Relaxed structures from a DFT study of Sr on Sn's site in Zn2SnO4 (P4122)

They can include metastable forms and reference structures, such as a clean host or a free molecule. Learned potentials proposed many of the starting structures, and made any amorphous part.

A periodic cell (O64Sn15SrZn32, charge +1, net moment 1 μB), relaxed in HSE06:
112
Lattice="6.133 6.133 -8.6148 6.133 -6.133 -8.6148 -6.133 6.133 -8.6148" pbc="T T T"
Zn 4.728 6.122 -23.69
O 4.518 3.194 -21.637
O 4.566 6.062 -21.594
O 7.729 3.184 -21.462
Zn 6.109 4.746 -21.495
O 2.947 4.54 -19.527
O 6.194 1.54 -19.388
Sn 7.559 3.038 -19.393
O 6.199 4.525 -19.435
O 9.058 1.568 -19.269
O 2.941 7.754 -19.307
Zn 4.586 4.456 -18.263
O 1.728 3.476 -17.419
Zn 6.021 1.365 -17.288
O 7.688 2.921 -17.338
O 1.554 6.274 -17.305
Sn 3.114 7.545 -17.27
O 1.631 9.054 -17.318
O 10.666 0.072 -17.181
Sr 2.894 0.723 -17.202
Sn 9.102 1.436 -17.189
O 4.524 2.828 -17.174
O 4.553 6.147 -17.197
O 1.266 2.519 -16.657
Zn 7.676 4.546 -16.156
Zn 1.567 4.971 -15.892
Zn 1.519 10.013 -15.685
O 9.315 1.582 -15.157
Sn 4.62 2.978 -15.163
O 3.158 7.733 -15.193
O 6.103 1.58 -15.126
O 6.02 4.491 -15.096
Zn -1.406 6.127 -15.086
Zn 4.767 6.077 -15.097
O -0.041 7.738 -15.134
Sn -1.491 9.175 -15.066
O 9.338 -1.573 -15.017
Zn 4.876 0.003 -15.039
O -0.129 1.503 -15.042
O 3.274 1.463 -14.983
Sn -1.441 3.037 -15.043
O -0.092 4.571 -14.994
O 3.216 4.571 -14.954
O -0.103 10.658 -15.003
Zn 1.589 1.527 -13.977
Zn 7.672 1.576 -13.984
Zn 1.555 7.636 -13.934
Zn 6.151 4.626 -13.066
O 4.532 -2.967 -13.018
Sn 9.205 -1.405 -12.967
O -1.579 3.197 -12.993
O 4.61 3.207 -13.033
O 4.613 6.037 -12.954
O -1.561 6.062 -12.988
O 7.715 -2.916 -12.944
Sn 3.086 -1.441 -12.899
Zn 6.148 -1.401 -12.929
O 1.568 -0.12 -12.852
O 4.601 -0.121 -12.932
O 7.708 -0.057 -12.866
Sn -3.031 4.689 -12.922
Zn 0.024 4.735 -12.913
Sn 3.124 4.658 -12.893
O 1.618 6.022 -12.868
O 1.627 3.186 -12.837
O 7.729 3.232 -12.804
Zn 4.604 1.557 -11.891
Zn 4.49 7.671 -11.887
Zn -1.532 1.538 -11.847
Zn -1.607 7.682 -11.844
Sn 7.637 -3.064 -10.935
O 2.934 -1.623 -10.855
O 0.13 4.508 -10.878
O 2.97 4.513 -10.85
O 6.24 -1.601 -10.827
Zn 1.38 -0.043 -10.763
Zn 7.504 0.031 -10.8
Sn 1.484 3.019 -10.791
O -3.181 4.627 -10.828
Zn 1.385 6.104 -10.756
O -3.372 7.637 -10.845
O 6.193 -4.504 -10.705
O 0.093 1.546 -10.726
O 2.964 1.549 -10.695
O 6.228 1.641 -10.733
Sn 7.61 3.133 -10.746
O 6.292 4.675 -10.706
Zn 4.583 -1.542 -9.718
Zn -1.416 4.455 -9.709
Zn 4.587 4.559 -9.687
Zn 5.81 -4.653 -8.804
O 1.593 0.045 -8.671
Zn 6.111 1.415 -8.658
O 1.6 2.903 -8.724
O 1.566 6.175 -8.69
O 4.583 0.066 -8.574
Zn 0.01 1.329 -8.635
Sn 3.075 1.419 -8.646
O 4.499 -3.184 -8.507
O -1.545 2.856 -8.523
O 4.561 2.918 -8.52
O -1.254 5.896 -8.464
Zn 1.509 4.567 -7.57
O 3.212 1.551 -6.583
O -0.095 1.521 -6.537
Sn -1.427 3.033 -6.462
O 3.216 -1.618 -6.369
O -2.946 4.501 -6.365
O -0.039 4.481 -6.351
Zn 1.55 1.559 -5.485
O 1.555 -0.127 -4.451
Zn 1.278 0.112 -2.542

A periodic cell (O64Sn15SrZn32), relaxed in HSE06:
112
Lattice="6.133 6.133 -8.6148 6.133 -6.133 -8.6148 -6.133 6.133 -8.6148" pbc="T T T"
Zn 4.812 6.152 -23.727
O 4.565 3.221 -21.662
Sn 3.093 4.707 -21.566
O 4.593 6.069 -21.63
Zn 6.146 4.738 -21.547
O 7.705 3.176 -21.414
Zn 4.586 7.674 -20.477
O 2.947 4.541 -19.505
O 6.212 4.574 -19.453
Sn 7.55 3.064 -19.373
O 6.138 1.584 -19.257
O 9.029 1.572 -19.278
O 2.948 7.696 -19.301
Zn 4.617 4.605 -18.302
O 1.216 3.157 -17.45
O 7.766 2.971 -17.313
O 1.562 6.201 -17.309
O 1.578 8.979 -17.346
O 7.637 0.127 -17.249
O 10.747 0.131 -17.214
Sn 9.188 1.435 -17.226
Sr 3.02 1.75 -17.187
O 4.569 6.194 -17.158
Sn 3.068 7.53 -17.234
Zn 6.223 1.639 -17.135
O 4.869 3.123 -17.018
Zn 1.505 4.624 -16.156
Zn 1.601 10.482 -16.045
O 0.002 1.59 -15.214
O 9.37 1.572 -15.18
O 3.183 7.695 -15.166
O 5.965 -1.512 -15.09
O 6.06 1.521 -15.116
Sn -1.416 3.066 -15.089
Zn 4.745 6.125 -15.064
Zn -1.381 6.152 -15.077
O -0.072 7.726 -15.134
Sn -1.449 9.217 -15.096
O -0.056 10.692 -15.059
O 9.341 -1.558 -15.021
Zn 4.587 0.03 -15.005
Sn 4.746 3.085 -14.974
O 3.182 4.532 -14.96
O -0.085 4.581 -15.004
O 3.179 -1.666 -14.868
O 3.327 1.606 -14.859
O 6.096 4.599 -14.93
Zn 7.713 1.545 -14.011
Zn 1.546 7.675 -13.987
Zn 1.592 1.552 -13.945
O 4.557 -2.962 -12.99
Zn 6.146 -1.331 -12.994
O -1.572 3.176 -13.049
O -1.585 6.04 -12.993
O 4.525 6.075 -12.96
O 7.686 -2.86 -12.929
O 4.553 -0.094 -12.911
O 7.739 -0.059 -12.893
O 7.704 3.174 -12.86
O 4.588 3.281 -12.917
Zn -0.017 4.745 -12.911
Sn 3.039 4.706 -12.899
Zn 6.121 4.811 -12.851
Sn 3.081 -1.477 -12.849
O 1.578 -0.099 -12.849
O 1.566 3.222 -12.797
O 1.543 6.069 -12.838
Zn 4.568 1.566 -11.851
Zn -1.601 7.686 -11.881
Zn 4.552 7.677 -11.837
O -3.173 4.462 -10.982
Sn 7.523 -3.041 -10.874
O 6.167 -1.532 -10.927
O -3.318 7.749 -10.938
O 2.918 -1.601 -10.821
Zn 1.375 0.013 -10.767
Zn 7.516 -0.006 -10.788
Sn 7.588 3.05 -10.797
O 0.058 4.558 -10.791
O 2.924 4.575 -10.829
O 6.303 4.626 -10.752
O 6.21 -4.612 -10.739
O 0.071 1.592 -10.714
O 2.923 1.595 -10.671
O 6.206 1.58 -10.741
Sn 1.449 3.081 -10.748
Zn 1.329 6.15 -10.74
Zn -1.597 4.355 -9.801
Zn 4.608 -1.515 -9.714
Zn 4.616 4.603 -9.706
Zn 6.004 -4.481 -8.738
O 1.569 0.093 -8.663
O 1.586 2.949 -8.695
O -3.798 5.663 -8.689
O 4.564 0.095 -8.573
Zn -0.003 1.39 -8.6
Zn 6.135 1.395 -8.636
Sn 3.066 1.456 -8.62
O -2.324 5.685 -8.559
O 4.476 -3.156 -8.533
O -1.578 2.847 -8.503
O 4.547 2.95 -8.537
Zn 1.528 -1.518 -7.523
Zn 1.515 4.601 -7.526
O 3.21 1.595 -6.566
O -0.074 1.577 -6.496
O 3.212 -1.598 -6.411
Sn -1.456 3.047 -6.437
Zn 1.563 1.564 -5.387
Sn 3.051 -1.477 -4.384
O 1.584 -0.088 -4.315
Zn 1.564 0.028 -2.216

A periodic cell (O64Sn15SrZn32, charge -2), relaxed in HSE06:
112
Lattice="6.133 6.133 -8.6148 6.133 -6.133 -8.6148 -6.133 6.133 -8.6148" pbc="T T T"
Zn 4.763 6.144 -23.707
O 6.034 4.55 -23.61
O 4.539 3.215 -21.641
O 4.555 6.071 -21.592
Zn 6.122 4.754 -21.536
O 7.704 3.203 -21.447
O 2.937 4.555 -19.475
O 6.184 1.58 -19.366
Sn 7.555 3.068 -19.385
O 6.207 4.576 -19.45
O 9.04 1.593 -19.299
O 2.944 7.716 -19.289
Zn 4.593 4.552 -18.278
O 1.363 3.026 -17.373
O 7.737 0.087 -17.293
O 7.742 2.956 -17.332
O 1.566 6.209 -17.286
O 1.576 9.024 -17.329
O 10.661 0.088 -17.172
Sr 3.066 1.282 -17.234
Zn 0.021 1.394 -17.248
Zn 6.111 1.394 -17.218
Sn 9.198 1.466 -17.234
O 4.566 6.208 -17.18
Sn 3.067 7.558 -17.232
O 4.769 3.026 -17.092
Zn 1.539 4.553 -16.188
Zn 1.494 10.682 -16.173
Zn 7.672 4.575 -16.139
O 9.359 1.593 -15.168
O 3.188 7.715 -15.175
Zn 4.793 0.025 -15.061
O -0.052 1.581 -15.1
O 6.124 1.592 -15.08
Sn -1.423 3.07 -15.079
Sn 4.71 3.06 -15.073
Zn -1.392 6.133 -15.081
Zn 4.747 6.127 -15.08
O -0.088 7.714 -15.129
Sn -1.466 9.205 -15.078
O 9.321 -1.576 -14.985
O -0.075 4.576 -15.016
O 3.194 4.555 -14.991
O 6.075 4.584 -14.991
O 3.329 1.574 -14.899
Zn 1.61 1.564 -13.992
Zn 7.727 1.564 -13.987
Zn 1.546 7.692 -14.002
O 4.503 -2.942 -13.031
O -1.573 3.202 -13.017
O 4.581 3.25 -12.986
O -1.565 6.057 -12.991
O 4.54 6.082 -12.99
O 7.683 -2.882 -12.864
Sn 3.058 -1.437 -12.937
Zn 6.141 -1.386 -12.92
Sn 9.193 -1.435 -12.918
O 1.564 -0.075 -12.86
O 4.573 -0.1 -12.936
O 7.725 -0.051 -12.861
Sn -3.059 4.696 -12.915
Sn 3.072 4.697 -12.933
Zn 6.124 4.746 -12.931
Zn 0.01 4.754 -12.93
O 1.577 6.07 -12.874
O 1.593 3.215 -12.825
O 7.762 3.191 -12.82
Zn 4.595 1.57 -11.884
Zn -1.611 7.696 -11.859
Zn 4.538 7.697 -11.866
Zn -1.547 1.559 -11.848
O -3.33 7.707 -10.952
O 2.923 -1.585 -10.869
O 6.19 -1.549 -10.86
O -3.165 4.532 -10.857
O 0.098 4.549 -10.857
O 6.184 4.521 -10.885
O 2.944 4.557 -10.866
O 6.14 -4.541 -10.771
Sn 7.554 -3.074 -10.777
Zn 1.391 0 -10.77
Zn 7.517 -0.006 -10.77
Sn 1.465 3.072 -10.773
Sn 7.589 3.077 -10.769
Zn 1.369 6.144 -10.759
O 0.086 1.581 -10.722
O 2.942 1.589 -10.678
O 6.215 1.578 -10.73
Zn 4.593 -1.559 -9.711
Zn -1.494 4.55 -9.678
Zn 4.617 4.619 -9.696
O -4.875 5.986 -8.775
O 1.576 0.081 -8.664
O 1.586 2.945 -8.71
O 4.556 0.08 -8.572
Zn 0 1.389 -8.61
Zn 6.131 1.39 -8.626
Sn 3.066 1.453 -8.618
O 4.523 -3.178 -8.518
O -1.576 2.891 -8.523
O 4.546 2.945 -8.526
O -1.259 5.986 -8.461
Zn 1.515 4.619 -7.54
O 3.189 1.589 -6.558
O -0.082 1.578 -6.506
Sn -1.458 3.075 -6.469
O 3.209 -1.585 -6.367
O -2.969 4.532 -6.38
O -0.053 4.521 -6.351
Zn 1.537 1.57 -5.351
O 1.559 -0.101 -4.3
Zn 1.338 0.026 -2.175

A periodic cell (O64Sn15SrZn32, charge -1, net moment 1 μB), relaxed in HSE06:
112
Lattice="6.133 6.133 -8.6148 6.133 -6.133 -8.6148 -6.133 6.133 -8.6148" pbc="T T T"
Zn 4.761 6.147 -23.71
O 6.028 4.546 -23.612
O 4.533 3.214 -21.637
O 4.562 6.072 -21.601
O 7.705 3.203 -21.451
Zn 6.117 4.747 -21.524
O 2.942 4.561 -19.479
O 6.182 1.573 -19.366
Sn 7.553 3.064 -19.39
O 6.203 4.569 -19.445
O 9.04 1.592 -19.291
O 2.949 7.728 -19.288
Zn 4.596 4.535 -18.273
O 1.355 3.005 -17.377
O 7.723 0.079 -17.292
O 7.719 2.945 -17.334
O 1.566 6.197 -17.292
O 1.591 9.004 -17.314
O 10.672 0.117 -17.181
Sr 3.019 1.253 -17.209
Zn 6.089 1.385 -17.231
Sn 9.171 1.465 -17.22
O 4.576 6.191 -17.179
Sn 3.077 7.53 -17.234
O 4.703 2.983 -17.101
Zn 1.541 4.548 -16.183
Zn 7.675 4.572 -16.149
Zn 1.499 10.521 -16.073
O -0.034 1.572 -15.152
O 9.357 1.593 -15.16
O 3.189 7.71 -15.175
Zn 4.807 0.028 -15.055
O 6.122 1.594 -15.084
Sn -1.419 3.062 -15.08
Sn 4.7 3.051 -15.079
Zn -1.388 6.13 -15.086
Zn 4.754 6.122 -15.077
O -0.085 7.72 -15.131
Sn -1.478 9.2 -15.069
O 9.321 -1.571 -14.991
O 3.197 4.549 -14.981
O -0.072 4.569 -15.016
O 6.068 4.57 -15.009
O 3.317 1.571 -14.897
Zn 1.603 1.565 -13.976
Zn 7.718 1.573 -13.978
Zn 1.546 7.683 -13.995
O 4.502 -2.941 -13.032
O -1.572 3.188 -13.024
O 4.611 3.266 -12.974
Zn 6.137 4.726 -12.953
O -1.561 6.055 -12.995
O 4.566 6.067 -12.972
O 7.689 -2.88 -12.86
Sn 3.058 -1.435 -12.927
Zn 6.14 -1.388 -12.922
Sn 9.196 -1.426 -12.925
O 1.558 -0.081 -12.863
O 4.572 -0.101 -12.937
O 7.723 -0.045 -12.858
Sn -3.041 4.683 -12.928
Sn 3.078 4.697 -12.924
Zn 0.019 4.754 -12.932
O 1.585 6.067 -12.87
O 1.6 3.216 -12.822
O 7.734 3.219 -12.799
Zn 4.597 1.569 -11.884
Zn -1.605 7.693 -11.862
Zn 4.53 7.697 -11.867
Zn -1.539 1.55 -11.844
O 2.921 -1.588 -10.866
O 6.191 -1.537 -10.859
O 0.1 4.545 -10.859
O -3.158 4.558 -10.866
O 2.952 4.554 -10.859
O -3.331 7.704 -10.931
O 6.158 -4.532 -10.772
Sn 7.57 -3.041 -10.779
Zn 1.39 -0.007 -10.767
Zn 7.51 0.018 -10.779
Sn 1.468 3.068 -10.775
Zn 1.369 6.139 -10.76
O 0.091 1.576 -10.72
O 2.949 1.588 -10.682
O 6.219 1.621 -10.725
Sn 7.615 3.098 -10.745
O 6.259 4.619 -10.742
Zn 4.584 -1.546 -9.715
Zn -1.479 4.54 -9.673
Zn 4.572 4.617 -9.668
O -4.925 5.872 -8.795
Zn 6.064 -4.635 -8.693
O 1.58 0.077 -8.665
O 1.589 2.939 -8.714
O 4.561 0.083 -8.574
Zn 0.004 1.383 -8.612
Sn 3.067 1.45 -8.623
Zn 6.133 1.383 -8.625
O 4.506 -3.174 -8.523
O -1.583 2.882 -8.519
O 4.544 2.946 -8.518
O -1.296 5.99 -8.46
Zn 1.512 4.607 -7.541
O 3.188 1.585 -6.561
O -0.084 1.573 -6.51
Sn -1.458 3.07 -6.467
O 3.212 -1.598 -6.372
O -2.98 4.527 -6.379
O -0.06 4.521 -6.355
Zn 1.539 1.59 -5.381
O 1.565 -0.107 -4.347
Zn 1.378 0.1 -2.337

A periodic cell (O64Sn15SrZn32, charge +2), relaxed in HSE06:
112
Lattice="6.133 6.133 -8.6148 6.133 -6.133 -8.6148 -6.133 6.133 -8.6148" pbc="T T T"
Zn 4.674 6.149 -23.72
O 6.02 4.566 -23.631
O 4.487 3.212 -21.619
O 4.527 6.093 -21.619
O 7.739 3.202 -21.508
Zn 6.085 4.795 -21.529
O 2.964 4.552 -19.47
O 6.235 4.6 -19.51
Sn 7.552 3.081 -19.417
O 9.023 1.587 -19.293
Sn 1.583 3.043 -19.343
O 2.923 7.706 -19.301
Zn 4.647 4.59 -18.326
Zn 5.782 1.371 -17.462
O 7.7 2.988 -17.382
O 7.614 0.08 -17.309
O 1.571 6.229 -17.269
Sn 3.114 7.536 -17.258
O 1.685 9.077 -17.292
O 10.636 0.152 -17.178
Sn 9.049 1.469 -17.196
O 4.697 3.018 -17.236
O 4.601 6.212 -17.194
O 1.536 2.982 -17.11
O 2.32 1.851 -16.66
Zn 1.566 4.758 -15.988
O 2.774 1.966 -15.357
Zn 1.412 9.562 -15.387
Sn 4.692 3.132 -15.288
Zn 5.04 -0.055 -15.156
O -0.152 1.589 -15.223
O 9.259 1.617 -15.153
O 3.157 7.75 -15.167
O 6.009 1.615 -15.132
Sn -1.517 3.098 -15.064
O 6.085 4.584 -15.119
Zn -1.421 6.144 -15.067
Zn 4.787 6.143 -15.082
O 0.059 7.868 -15.119
O 9.301 -1.559 -14.994
O -0.104 4.587 -14.997
O 3.26 4.668 -14.976
Sn -1.515 9.216 -15.047
Zn 7.619 1.572 -13.985
Zn 1.331 1.582 -13.931
Zn 1.598 7.548 -13.836
O 4.586 3.166 -13.154
O 4.582 -0.073 -13.092
Zn 6.198 4.644 -13.146
O 4.546 -2.926 -13.015
Sn 3.077 -1.407 -12.959
O -1.579 3.193 -13.011
O -1.545 6.075 -12.98
Zn 6.137 -1.466 -12.863
Sn 9.169 -1.409 -12.926
O 1.567 -0.06 -12.926
O 7.659 -0.064 -12.855
O 1.639 3.196 -12.851
Sn -3.017 4.706 -12.877
Zn 0.029 4.727 -12.926
Sn 3.167 4.654 -12.905
O 4.671 6.027 -12.9
O 7.713 -2.932 -12.807
O 7.694 3.259 -12.792
O 1.642 5.976 -12.826
Zn 4.621 1.552 -11.936
Zn -1.545 1.551 -11.831
Zn -1.688 7.68 -11.795
Zn 4.507 7.709 -11.841
O 2.949 -1.572 -10.917
O 0.187 4.533 -10.884
O 3.046 4.489 -10.863
Zn 1.423 0.003 -10.787
Zn 7.507 0.013 -10.769
O 0.115 1.584 -10.755
Sn 1.534 3.035 -10.803
O -3.086 4.499 -10.816
Zn 1.409 6.137 -10.759
O -3.406 7.53 -10.757
O 0.053 7.705 -10.827
O 6.285 -1.617 -10.731
O 3.001 1.553 -10.713
O 6.21 1.642 -10.724
Sn 7.615 3.096 -10.747
O 6.139 -4.444 -10.623
O 6.434 4.734 -10.48
Zn 4.576 -1.523 -9.717
Zn -1.288 4.452 -9.702
Zn 4.625 4.617 -9.639
Zn 5.857 -4.488 -8.683
O 1.619 0.093 -8.7
O 1.628 2.922 -8.74
Zn 0.041 1.378 -8.637
Sn 3.11 1.448 -8.647
Zn 6.129 1.39 -8.645
Sr -3.754 5.608 -8.604
O 4.424 -3.122 -8.505
O 4.599 0.083 -8.544
O -1.538 2.876 -8.513
O 4.579 2.939 -8.499
O -1.499 5.953 -8.479
Zn 1.585 -1.539 -7.593
Zn 1.554 4.582 -7.596
O 3.233 1.566 -6.567
O -0.069 1.555 -6.513
Sn -1.425 3.043 -6.458
O -3.023 4.449 -6.405
O 0.003 4.459 -6.366
O 3.187 -1.56 -6.336
Zn 1.57 1.613 -5.442
O 1.574 -0.109 -4.438
Zn 1.135 0.22 -2.605

A periodic cell (O64Sn15SrZn32, charge +3, net moment 1 μB), relaxed in HSE06:
112
Lattice="6.133 6.133 -8.6148 6.133 -6.133 -8.6148 -6.133 6.133 -8.6148" pbc="T T T"
Zn 4.722 6.127 -23.705
O 4.475 3.187 -21.617
O 4.539 6.072 -21.616
O 7.729 3.179 -21.475
Zn 6.101 4.787 -21.527
O 2.949 4.554 -19.529
O 6.217 4.56 -19.478
Sn 7.553 3.044 -19.402
O 6.17 1.548 -19.336
O 9.049 1.569 -19.289
O 2.936 7.753 -19.327
Zn 4.585 4.681 -18.415
O 1.78 3.404 -17.36
Zn 6.116 1.374 -17.26
O 7.674 2.923 -17.345
O 1.559 6.281 -17.306
Sn 3.093 7.575 -17.287
O 1.661 9.116 -17.336
O 10.671 0.082 -17.19
Sn 9.12 1.443 -17.212
O 4.703 3.039 -17.206
O 4.553 6.2 -17.185
Sr 2.477 -0.022 -16.911
O 1.507 2.318 -16.698
Zn 7.691 4.558 -16.164
Zn 1.566 4.935 -15.936
Zn 1.432 9.621 -15.474
O 6.099 1.607 -15.187
O 9.322 1.585 -15.175
O 3.111 7.797 -15.202
O 3.324 1.409 -15.101
O -0.099 1.522 -15.139
Sn 4.604 2.991 -15.086
Sn -1.441 3.051 -15.067
O 6.007 4.483 -15.116
Zn -1.399 6.137 -15.083
Zn 4.784 6.093 -15.109
O 0.035 7.831 -15.138
O 3.216 4.546 -14.951
O -0.084 4.578 -15.005
Sn -1.511 9.188 -15.047
O -0.108 10.667 -14.997
Zn 4.881 0.094 -14.871
Zn 1.599 1.548 -14.001
Zn 7.696 1.576 -13.994
Zn 1.568 7.572 -13.86
Zn 6.162 4.657 -13.061
O 4.548 -2.927 -13.042
Sn 9.176 -1.409 -12.972
O -1.571 3.199 -13.015
O 4.613 3.188 -13.016
O 4.612 6.047 -12.98
O -1.559 6.072 -12.986
O 7.69 -2.93 -12.902
Sn 3.067 -1.439 -12.906
Zn 6.126 -1.448 -12.869
O 1.577 -0.09 -12.885
O 4.594 -0.115 -12.897
O 7.664 -0.072 -12.892
O 1.659 3.169 -12.85
Sn -3.03 4.696 -12.944
Zn 0.019 4.714 -12.93
Sn 3.135 4.66 -12.879
O 7.721 3.244 -12.826
O 1.613 5.99 -12.836
Zn -1.532 1.542 -11.867
Zn 4.514 7.689 -11.888
Zn 4.602 1.556 -11.83
Zn -1.654 7.664 -11.787
Sn 7.675 -3.096 -10.867
O 2.927 -1.619 -10.865
O 0.156 4.507 -10.897
O 6.264 -1.62 -10.797
Zn 1.406 -0.022 -10.767
Zn 7.497 0.021 -10.801
Sn 1.503 3.01 -10.799
Sn 7.597 3.124 -10.77
O 2.987 4.502 -10.845
O -3.163 4.597 -10.842
Zn 1.392 6.107 -10.758
O 6.183 -4.498 -10.696
O 2.965 1.536 -10.684
O 0.09 1.556 -10.734
O 6.229 1.635 -10.722
O 6.316 4.693 -10.699
O -3.356 7.576 -10.64
Zn -1.431 4.319 -9.875
Zn 4.591 -1.532 -9.721
Zn 4.608 4.556 -9.673
Zn 5.829 -4.624 -8.781
O 1.582 0.053 -8.666
Zn 6.103 1.412 -8.669
O 1.599 2.901 -8.727
O 1.556 6.185 -8.689
O 4.589 0.069 -8.556
Zn 0.023 1.368 -8.635
Sn 3.076 1.414 -8.631
O -1.326 5.928 -8.63
O 4.5 -3.175 -8.524
O -1.561 2.892 -8.542
O 4.557 2.914 -8.505
Zn 1.534 4.557 -7.591
O 3.222 1.543 -6.569
O -0.109 1.571 -6.537
Sn -1.456 3.07 -6.484
O -0.14 4.605 -6.497
O 3.214 -1.612 -6.38
O -3.023 4.5 -6.393
O 3.171 4.552 -6.405
Zn 1.544 1.57 -5.485
O 1.561 -0.107 -4.439
Zn 1.291 0.144 -2.534

A periodic cell (O64Sn15SrZn32, charge +1, net moment 1 μB), relaxed in DD-RSH-CAM:
112
Lattice="6.133 6.133 -8.6148 6.133 -6.133 -8.6148 -6.133 6.133 -8.6148" pbc="T T T"
Zn 4.73 6.119 -23.69
O 4.51 3.197 -21.655
O 4.563 6.044 -21.596
Zn 6.113 4.733 -21.496
O 7.735 3.18 -21.449
O 2.945 4.523 -19.551
O 6.209 1.546 -19.381
Sn 7.565 3.036 -19.393
O 6.216 4.522 -19.435
O 9.055 1.571 -19.255
O 2.941 7.755 -19.294
Zn 4.591 4.473 -18.267
O 1.724 3.49 -17.445
O 7.708 0.053 -17.3
Zn 6.042 1.367 -17.266
O 7.696 2.917 -17.349
O 1.563 6.284 -17.294
Sn 3.106 7.555 -17.267
O 1.628 9.048 -17.328
O 10.655 0.086 -17.186
Sr 2.957 0.863 -17.222
Sn 9.102 1.443 -17.184
O 4.545 6.166 -17.193
O 4.559 2.857 -17.144
O 1.241 2.588 -16.678
Zn 7.668 4.549 -16.157
Zn 1.565 4.973 -15.882
Zn 1.521 9.999 -15.682
O 9.324 1.588 -15.165
O 3.15 7.742 -15.2
O -0.136 1.513 -15.069
O 6.087 1.578 -15.109
Sn 4.63 2.987 -15.141
O 6.014 4.493 -15.08
Zn -1.415 6.127 -15.086
Zn 4.756 6.073 -15.096
O -0.052 7.747 -15.131
Sn -1.495 9.174 -15.071
Zn 4.85 -0.002 -15.038
O 3.278 1.491 -14.97
Sn -1.44 3.04 -15.05
O -0.104 4.573 -14.993
O -0.11 10.643 -15.001
O 3.216 4.566 -14.938
Zn 1.582 1.522 -13.969
Zn 7.674 1.568 -13.983
Zn 1.547 7.626 -13.92
Zn 6.146 4.624 -13.052
O 4.528 -2.975 -13.023
O 7.71 -2.916 -12.956
Sn 9.205 -1.419 -12.971
O -1.587 3.191 -13.009
O 4.598 3.21 -13.031
O -1.572 6.04 -12.991
O 4.596 6.022 -12.954
Sn 3.089 -1.462 -12.894
Zn 6.145 -1.401 -12.942
O 4.587 -0.135 -12.929
O 7.718 -0.075 -12.867
Sn 3.118 4.648 -12.889
Sn -3.034 4.669 -12.932
Zn 0.016 4.716 -12.908
O 1.614 6 -12.868
O 1.578 -0.138 -12.85
O 1.631 3.184 -12.82
O 7.736 3.23 -12.794
Zn 4.609 1.551 -11.886
Zn -1.586 7.678 -11.865
Zn 4.494 7.662 -11.883
Zn -1.526 1.531 -11.846
Sn 7.629 -3.06 -10.961
O 2.931 -1.63 -10.862
O 0.137 4.501 -10.869
O 2.966 4.506 -10.856
O -3.188 4.611 -10.851
O -3.373 7.657 -10.883
O 6.245 -1.608 -10.842
Zn 1.392 -0.041 -10.762
Zn 7.521 0.021 -10.797
Sn 1.486 3.022 -10.787
Zn 1.387 6.099 -10.753
O 6.219 -4.514 -10.698
O 0.108 1.549 -10.725
O 2.96 1.56 -10.683
O 6.246 1.633 -10.731
Sn 7.614 3.12 -10.75
O 6.303 4.657 -10.722
Zn 4.583 -1.537 -9.719
Zn -1.417 4.461 -9.696
Zn 4.592 4.561 -9.691
Zn 5.796 -4.637 -8.804
O 1.596 0.061 -8.668
Zn 6.113 1.417 -8.657
O 1.609 2.899 -8.733
O 4.575 0.079 -8.577
Zn 0.006 1.343 -8.634
Sn 3.078 1.425 -8.645
O 4.488 -3.188 -8.502
O -1.559 2.852 -8.51
O 4.556 2.915 -8.513
O -1.269 5.915 -8.466
Zn 1.501 4.568 -7.567
O 3.214 1.558 -6.594
O -0.113 1.523 -6.537
Sn -1.436 3.03 -6.459
O 3.218 -1.627 -6.363
O -0.061 4.477 -6.355
O 3.207 4.551 -6.394
O -2.948 4.48 -6.337
Zn 1.544 1.543 -5.498
O 1.562 -0.141 -4.447
Zn 1.305 0.099 -2.544
